Relaxed structures from a DFT study of Si3Ge (P-4m2) with Sn on 1.56% of the Ge sites (1.9×10²⁰ cm⁻³); ordered alloy, periodic array of neutral dopants, at the undoped r2SCAN lattice

They can include metastable forms, forms that only their symmetry keeps from distorting, and reference structures, such as a clean host or a free molecule. Many lattices were held, and may come from another functional.

A doped cell (63 Ge, 192 Si and 1 Sn atoms), relaxed in r2SCAN on the undoped crystal's lattice:
256
Lattice="0 15.5421 10.9852 15.5421 0 -10.9852 0 15.5421 -10.9852" pbc="T T T"
Si 13.582 13.579 -19.197
Si 13.601 15.542 -17.877
Ge 11.647 11.648 -16.465
Ge 11.656 15.542 -16.476
Si 11.65 9.709 -15.067
Si 7.775 13.598 -15.078
Si 11.657 13.598 -15.074
Si 7.775 17.487 -15.078
Si 11.657 17.486 -15.074
Si 11.65 21.375 -15.067
Si 13.599 5.829 -13.733
Si 9.71 9.711 -13.726
Si 13.597 9.713 -13.731
Si 5.834 13.597 -13.734
Si 9.716 13.6 -13.73
Si 13.599 13.599 -13.73
Si 9.716 17.484 -13.73
Si 13.599 17.485 -13.73
Si 13.597 21.371 -13.731
Si 13.6 7.772 -12.388
Si 9.713 11.656 -12.387
Si 13.599 11.656 -12.387
Si 5.855 15.542 -12.391
Si 9.723 15.542 -12.386
Si 13.602 15.542 -12.388
Si 9.713 19.428 -12.387
Si 13.599 19.428 -12.387
Si 13.6 23.313 -12.388
Ge 11.653 3.889 -10.985
Ge 7.771 7.771 -10.985
Ge 11.657 7.771 -10.985
Ge 3.889 11.653 -10.985
Ge 7.771 11.657 -10.985
Ge 11.656 11.656 -10.985
Ge 3.925 15.542 -10.985
Ge 7.787 15.542 -10.985
Ge 11.663 15.542 -10.985
Ge 7.771 19.427 -10.985
Ge 11.656 19.428 -10.985
Ge 11.657 23.313 -10.985
Si 11.655 1.946 -9.583
Si 7.773 5.829 -9.585
Si 11.656 5.83 -9.581
Si 3.886 9.712 -9.581
Si 7.769 9.713 -9.585
Si 11.656 9.713 -9.583
Si 3.887 13.596 -9.583
Si 7.772 13.6 -9.583
Si 11.656 13.599 -9.583
Si 3.887 17.489 -9.583
Si 7.772 17.484 -9.583
Si 11.656 17.485 -9.583
Si 3.886 21.372 -9.581
Si 7.769 21.372 -9.585
Si 11.656 21.371 -9.583
Si 7.773 25.255 -9.585
Si 11.656 25.254 -9.581
Si 11.655 29.138 -9.583
Si 0 13.487 -9.502
Si 0 17.597 -9.502
Si 9.714 1.943 -8.238
Si 13.582 1.963 -8.212
Si 5.831 5.832 -8.244
Si 9.713 5.828 -8.239
Si 13.597 5.834 -8.236
Si 1.945 9.708 -8.236
Si 5.829 9.714 -8.239
Si 9.711 9.71 -8.244
Si 13.6 9.716 -8.241
Si 1.96 13.579 -8.212
Si 5.829 13.599 -8.238
Si 9.713 13.597 -8.24
Si 13.599 13.599 -8.24
Si 1.96 17.505 -8.212
Si 5.829 17.485 -8.238
Si 9.713 17.487 -8.24
Si 13.599 17.485 -8.24
Si 5.829 21.371 -8.239
Si 9.711 21.374 -8.244
Si 13.6 21.368 -8.241
Si 9.713 25.256 -8.239
Si 13.597 25.25 -8.236
Si 9.714 3.886 -6.894
Si 13.586 3.901 -6.876
Si 5.829 7.771 -6.896
Si 9.713 7.771 -6.896
Si 13.598 7.775 -6.893
Si 1.956 11.641 -6.876
Si 5.828 11.656 -6.894
Si 9.709 11.65 -6.903
Si 13.598 11.657 -6.897
Si 1.941 15.542 -6.892
Si 5.828 15.542 -6.895
Si 9.712 15.542 -6.898
Si 13.598 15.542 -6.898
Si 1.956 19.443 -6.876
Si 5.828 19.429 -6.894
Si 9.709 19.434 -6.903
Si 13.598 19.428 -6.897
Si 5.829 23.313 -6.896
Si 9.713 23.313 -6.896
Si 13.598 23.309 -6.893
Si 9.714 27.198 -6.894
Si 13.586 27.183 -6.876
Ge 7.771 0 -5.493
Ge 3.894 3.895 -5.506
Ge 7.771 3.888 -5.495
Ge 11.647 3.894 -5.48
Ge 0 7.771 -5.492
Ge 3.888 7.771 -5.491
Ge 7.771 7.771 -5.493
Ge 11.654 7.771 -5.491
Ge 3.895 11.648 -5.48
Ge 11.648 11.647 -5.506
Ge 0 11.655 -5.489
Ge 7.771 11.654 -5.495
Ge 0 15.542 -5.488
Ge 3.886 15.542 -5.491
Ge 7.771 15.542 -5.493
Ge 11.655 15.542 -5.496
Ge 0 19.429 -5.489
Ge 3.895 19.436 -5.48
Ge 7.771 19.43 -5.495
Ge 11.648 19.437 -5.506
Ge 3.888 23.313 -5.491
Ge 7.771 23.313 -5.493
Ge 11.654 23.314 -5.491
Ge 7.771 27.196 -5.495
Si 3.901 1.956 -4.11
Si 0 5.828 -4.09
Si 3.886 5.828 -4.091
Si 7.771 5.829 -4.09
Si 0 9.712 -4.087
Si 3.892 9.709 -4.082
Si 7.771 9.713 -4.09
Si 11.656 9.714 -4.091
Si 0 13.598 -4.087
Si 3.886 13.598 -4.089
Si 7.767 13.598 -4.092
Si 11.641 13.586 -4.11
Si 0 17.486 -4.087
Si 3.886 17.486 -4.089
Si 7.767 17.487 -4.092
Si 11.641 17.498 -4.11
Si 0 21.372 -4.087
Si 3.892 21.375 -4.082
Si 7.771 21.371 -4.09
Si 11.656 21.37 -4.091
Si 0 25.256 -4.09
Si 3.886 25.256 -4.091
Si 7.771 25.255 -4.09
Si 3.901 29.128 -4.11
Si 1.963 1.96 -2.773
Si 13.579 13.582 -2.773
Si 13.579 17.502 -2.773
Si 5.834 1.945 -2.749
Si 1.943 5.829 -2.747
Si 5.828 5.829 -2.747
Si 9.71 5.831 -2.741
Si 1.945 9.713 -2.746
Si 5.832 9.711 -2.741
Si 9.714 9.713 -2.747
Si 13.599 9.714 -2.747
Si 1.943 13.599 -2.745
Si 5.826 13.6 -2.745
Si 9.708 13.597 -2.749
Si 1.943 17.485 -2.745
Si 5.826 17.484 -2.745
Si 9.708 17.487 -2.749
Si 1.945 21.371 -2.746
Si 5.832 21.374 -2.741
Si 9.714 21.371 -2.747
Si 1.943 25.256 -2.747
Si 5.828 25.255 -2.747
Si 13.487 15.542 -1.483
Si 1.946 3.887 -1.402
Si 5.83 3.886 -1.404
Si 1.942 7.772 -1.403
Si 5.829 7.769 -1.4
Si 9.713 7.773 -1.4
Si 1.943 11.656 -1.402
Si 5.829 11.656 -1.402
Si 9.712 11.656 -1.404
Si 13.596 11.655 -1.402
Si 1.94 15.542 -1.402
Si 5.819 15.542 -1.401
Si 9.687 15.542 -1.406
Si 1.943 19.428 -1.402
Si 5.829 19.428 -1.402
Si 9.712 19.428 -1.404
Si 13.596 19.429 -1.402
Si 1.942 23.313 -1.403
Si 5.829 23.315 -1.4
Si 9.713 23.311 -1.4
Si 1.946 27.197 -1.402
Si 5.83 27.198 -1.404
Sn 0 0 0
Ge 0 3.925 0
Ge 3.889 3.889 0
Ge 0 7.787 -0.001
Ge 3.885 7.771 0
Ge 7.771 7.771 0
Ge 0 11.663 0
Ge 3.886 11.656 0
Ge 7.771 11.657 0
Ge 11.653 11.653 0
Ge 0 15.542 0
Ge 3.879 15.542 0
Ge 7.755 15.542 0.001
Ge 11.617 15.542 0
Ge 0 19.422 0
Ge 3.886 19.428 0
Ge 7.771 19.427 0
Ge 0 23.297 -0.001
Ge 3.885 23.313 0
Ge 0 27.159 0
Si 0 5.855 1.406
Si 0 9.723 1.401
Si 3.886 9.713 1.402
Si 0 13.602 1.402
Si 3.886 13.599 1.402
Si 7.77 13.6 1.403
Si 0 17.482 1.402
Si 3.886 17.485 1.402
Si 7.77 17.484 1.403
Si 0 21.361 1.401
Si 3.886 21.371 1.402
Si 0 25.229 1.406
Si 1.945 5.834 2.749
Si 1.942 9.716 2.745
Si 5.831 9.71 2.741
Si 1.943 13.599 2.745
Si 5.829 13.597 2.746
Si 9.714 13.599 2.747
Si 1.943 17.485 2.745
Si 5.829 17.487 2.746
Si 1.942 21.368 2.745
Si 1.944 7.775 4.092
Si 1.944 11.657 4.089
Si 5.833 11.65 4.082
Si 1.944 15.542 4.087
Si 5.83 15.542 4.087
Si 9.714 15.542 4.09
Si 1.944 19.428 4.089
Si 5.833 19.434 4.082
Si 1.944 23.309 4.092
Ge 0 7.771 5.493
Ge 3.894 11.647 5.48
Ge 0 11.656 5.491
Ge 0 15.542 5.488
Ge 3.887 15.542 5.489
Ge 0 19.428 5.491
Si 0 13.601 6.892
Si 0 17.483 6.892
Si 1.963 13.582 8.212
Si 2.055 15.542 9.502
